Relaxed crystal structures

AgHg2Pt3Se6 (P-3m1), relaxed in r2SCAN:
{"group": "P-3m1", "cell": {"a": 7.603, "c": 5.207}, "sites": [["Ag", "1a", 0, 0, 0], ["Hg", "2d", "1/3", "2/3", 0.3532], ["Pt", "3e", 0.5, 0, 0], ["Se", "6i", 0.1801, 0.8199, 0.7548]]}

TiTa3S8 (P-3m1), relaxed in r2SCAN:
{"group": "P-3m1", "cell": {"a": 6.781, "c": 6.154}, "sites": [["Ti", "1a", 0, 0, 0], ["S", "2d", "1/3", "2/3", 0.2458], ["Ta", "3e", 0.5, 0, 0], ["S", "6i", 0.1655, 0.8345, 0.7592]]}

ScNb3S8 (P-3m1), relaxed in r2SCAN:
{"group": "P-3m1", "cell": {"a": 6.952, "c": 6.062}, "sites": [["Sc", "1a", 0, 0, 0], ["S", "2d", "1/3", "2/3", 0.2453], ["Nb", "3e", 0.5, 0, 0], ["S", "6i", 0.171, 0.829, 0.7563]]}

BaSr3As2 (P-3m1), relaxed in r2SCAN:
{"group": "P-3m1", "cell": {"a": 9.21, "c": 7.781}, "sites": [["As", "1a", 0, 0, 0], ["Ba", "2d", "1/3", "2/3", 0.2327], ["As", "3e", 0.5, 0, 0], ["Sr", "6i", 0.1669, 0.8331, 0.7983]]}

Ba8Pt3As (P-3m1), relaxed in r2SCAN:
{"group": "P-3m1", "cell": {"a": 9.287, "c": 7.731}, "sites": [["As", "1a", 0, 0, 0], ["Ba", "2d", "1/3", "2/3", 0.2216], ["Pt", "3e", 0.5, 0, 0], ["Ba", "6i", 0.1696, 0.8304, 0.7828]]}

Ba8Pt3As (P-3m1), relaxed in PBEsol:
{"group": "P-3m1", "cell": {"a": 9.13, "c": 7.477}, "sites": [["As", "1a", 0, 0, 0], ["Ba", "2d", "1/3", "2/3", 0.2242], ["Pt", "3e", 0.5, 0, 0], ["Ba", "6i", 0.1704, 0.8296, 0.7798]]}

BaSr3Pt2 (P-3m1), relaxed in r2SCAN:
{"group": "P-3m1", "cell": {"a": 8.871, "c": 7.207}, "sites": [["Pt", "1a", 0, 0, 0], ["Ba", "2d", "1/3", "2/3", 0.234], ["Pt", "3e", 0.5, 0, 0], ["Sr", "6i", 0.1656, 0.8344, 0.7769]]}

Sn3TaS8 (P-3m1), relaxed in PBEsol:
{"group": "P-3m1", "cell": {"a": 7.294, "c": 5.975}, "sites": [["Ta", "1a", 0, 0, 0], ["S", "2d", "1/3", "2/3", 0.247], ["Sn", "3e", 0.5, 0, 0], ["S", "6i", 0.1587, 0.8413, 0.7593]]}

CuSn3S8 (P-3m1), relaxed in PBEsol:
{"group": "P-3m1", "cell": {"a": 7.276, "c": 5.209}, "sites": [["Cu", "1a", 0, 0, 0], ["S", "2d", "1/3", "2/3", 0.2927], ["Sn", "3e", 0.5, 0, 0], ["S", "6i", 0.1575, 0.8425, 0.738]]}
